Relaxed structures from a DFT study of Mg substituting for Al at the Σ3 (112)[1-10] symmetric tilt grain boundary in CsCl-type NiAl

They can include metastable forms and reference structures, such as a clean host or a free molecule. Learned potentials proposed many of the starting structures, and made any amorphous part.

A bicrystal and its third vector (Al87MgNi88), relaxed in r2SCAN:
176
Lattice="8.0999 4.9602 -0.0033 -8.0999 4.9602 -0.0033 0 -0.017 25.9836" pbc="T T T"
Al -1.013 0.85 0.003
Ni -5.063 3.336 0.003
Ni -1.013 3.337 0.002
Ni 3.037 3.336 0
Al -5.063 5.81 -0.004
Al -1.012 5.81 -0.002
Al 3.037 5.811 -0.001
Ni -1.012 8.296 0.001
Al -3.038 2.494 1.307
Al 1.012 2.494 1.303
Ni -7.088 4.94 1.265
Ni -3.038 4.94 1.263
Ni 1.012 4.941 1.26
Ni 5.063 4.94 1.265
Al -3.038 7.455 1.304
Al 1.013 7.455 1.304
Ni -1.013 1.659 2.355
Al -1.013 4.149 2.384
Al -5.063 4.151 2.388
Al 3.037 4.151 2.384
Ni -5.064 6.62 2.35
Ni -1.013 6.619 2.352
Ni 3.038 6.62 2.354
Al -1.013 9.111 2.386
Al 1.011 0.841 3.563
Ni -3.036 3.339 3.582
Ni 1.011 3.339 3.579
Ni 5.062 3.338 3.587
Al -3.039 5.801 3.56
Al 1.013 5.801 3.56
Al 5.063 5.801 3.563
Ni 1.013 8.298 3.583
Al -1.013 2.494 4.729
Al 3.035 2.497 4.726
Ni -5.063 4.983 4.734
Ni -1.013 4.98 4.729
Ni 3.037 4.983 4.737
Ni 7.087 4.978 4.742
Al -1.013 7.456 4.726
Al 3.04 7.458 4.726
Ni 1.011 1.677 5.887
Al -3.036 4.148 5.913
Al 1.011 4.148 5.91
Al 5.061 4.149 5.919
Ni -3.04 6.638 5.881
Ni 1.015 6.638 5.881
Ni 5.064 6.637 5.887
Al 1.013 9.11 5.915
Al -1.013 0.817 7.076
Ni -5.058 3.296 7.098
Ni -1.012 3.287 7.1
Ni 3.033 3.296 7.096
Al -5.062 5.785 7.066
Al -1.012 5.779 7.056
Al 3.037 5.785 7.069
Ni -1.012 8.251 7.098
Ni -3.034 4.952 8.243
Ni 1.01 4.952 8.24
Al -3.036 2.474 8.257
Al 1.011 2.474 8.255
Ni -7.082 4.949 8.255
Ni 5.058 4.95 8.255
Al -3.039 7.436 8.253
Al 1.014 7.435 8.253
Ni -1.013 1.632 9.404
Al -5.048 4.14 9.42
Al -1.012 4.13 9.418
Al 3.023 4.14 9.417
Ni -5.065 6.602 9.402
Ni -1.012 6.58 9.356
Ni 3.04 6.602 9.405
Al -1.012 9.089 9.432
Al 1.015 0.82 10.601
Ni -3.041 3.31 10.631
Ni 1.016 3.31 10.628
Ni 5.01 3.328 10.599
Al -3.032 5.784 10.607
Al 1.007 5.784 10.607
Al 5.06 5.78 10.602
Ni 1.066 8.289 10.595
Al -1.013 2.484 11.679
Al 3.033 2.474 11.69
Ni -1.012 4.916 11.716
Ni -5.059 4.988 11.725
Ni 3.034 4.988 11.729
Ni 7.088 5.061 11.733
Mg -1.013 7.44 11.727
Al 3.041 7.434 11.69
Ni 1.008 1.616 12.991
Al -3.036 4.103 12.995
Al 1.011 4.102 12.992
Al 5.046 4.099 12.987
Ni -3.117 6.558 13.04
Ni 1.088 6.557 13.04
Ni 5.062 6.576 12.992
Al 1.029 9.059 12.984
Ni 7.087 4.921 14.235
Ni -1.013 4.967 14.246
Al -1.013 2.431 14.295
Al 3.019 2.446 14.308
Ni -5.064 4.957 14.259
Ni 3.037 4.956 14.263
Al -1.013 7.386 14.345
Al 3.054 7.406 14.307
Ni 1.002 3.276 15.35
Ni 1.026 8.242 15.347
Al 1.006 0.785 15.376
Ni -3.028 3.276 15.352
Ni 5.047 3.282 15.351
Al -3.04 5.745 15.395
Al 1.013 5.745 15.395
Al 5.068 5.745 15.376
Ni -1.013 1.596 16.579
Al -5.058 4.097 16.566
Al -1.013 4.094 16.561
Al 3.032 4.097 16.563
Ni -5.068 6.559 16.582
Ni -1.013 6.55 16.605
Ni 3.042 6.559 16.584
Al -1.013 9.053 16.559
Al -3.034 2.438 17.729
Al 1.008 2.438 17.726
Ni -7.087 4.914 17.734
Ni -3.036 4.911 17.744
Ni 1.011 4.911 17.741
Ni 5.063 4.914 17.733
Al -3.041 7.4 17.727
Al 1.015 7.4 17.727
Al -1.013 0.786 18.913
Ni -5.059 3.259 18.886
Ni -1.013 3.259 18.892
Ni 3.034 3.258 18.883
Al -5.064 5.747 18.91
Al -1.013 5.746 18.921
Al 3.039 5.747 18.913
Ni -1.013 8.218 18.883
Ni 1.01 1.645 20.099
Al -3.038 4.115 20.075
Al 1.012 4.115 20.071
Al 5.061 4.115 20.069
Ni -3.041 6.604 20.1
Ni 1.014 6.605 20.1
Ni 5.064 6.605 20.098
Al 1.012 9.075 20.066
Ni -5.064 4.947 21.242
Ni -1.014 4.946 21.249
Ni 3.037 4.947 21.245
Ni 7.087 4.946 21.241
Al -1.013 2.461 21.26
Al 3.036 2.462 21.255
Al -1.013 7.422 21.255
Al 3.038 7.422 21.255
Al 1.011 0.806 22.42
Ni -3.037 3.303 22.405
Ni 1.012 3.303 22.402
Ni 5.062 3.304 22.402
Al -3.039 5.767 22.421
Al 1.013 5.767 22.421
Al 5.062 5.766 22.42
Ni 1.013 8.264 22.399
Ni -1.013 1.625 23.632
Al -5.063 4.116 23.601
Al -1.013 4.115 23.603
Al 3.038 4.116 23.598
Ni -5.063 6.586 23.626
Ni -1.012 6.585 23.627
Ni 3.038 6.585 23.629
Al -1.013 9.076 23.597
Al -3.038 2.459 24.682
Al 1.012 2.46 24.678
Ni -7.088 4.905 24.724
Ni -3.039 4.906 24.724
Ni 1.013 4.906 24.72
Ni 5.063 4.905 24.724
Al -3.037 7.42 24.677
Al 1.012 7.42 24.677
